Relaxed structures from a DFT study of the gas-phase oxidative addition Rh(Me-amd)(CO)2 + NH3 → RhH(Me-amd)(NH2)(CO)2; Me-amd: N,N'-dimethylacetamidinate

They can include metastable forms and fragments. Learned potentials proposed many of the starting structures.

A free molecule (6 C, 12 H, 3 N, 2 O and 1 Rh atoms, singlet), relaxed in ωB97X-D3(BJ):
24
pbc="F F F"
Rh 1.524 0.145 -0.221
C 0.001 -1.278 2.143
H 0.868 -1.301 2.82
H -0.019 -2.222 1.57
H -0.908 -1.224 2.766
N 0.117 -0.138 1.265
C -0.889 0.302 0.506
C -2.327 -0.051 0.748
H -3.006 0.673 0.279
H -2.548 -0.102 1.823
H -2.52 -1.044 0.31
N -0.437 1.015 -0.507
C -1.258 1.462 -1.605
H -2.185 1.954 -1.263
H -0.698 2.2 -2.199
H -1.546 0.635 -2.282
C 2.61 0.303 -1.762
O 3.254 0.327 -2.699
C 2.197 1.661 0.787
O 2.574 2.527 1.412
H 2.679 -0.732 0.348
N 0.721 -1.543 -1.05
H 0.363 -1.32 -1.976
H 1.432 -2.25 -1.214
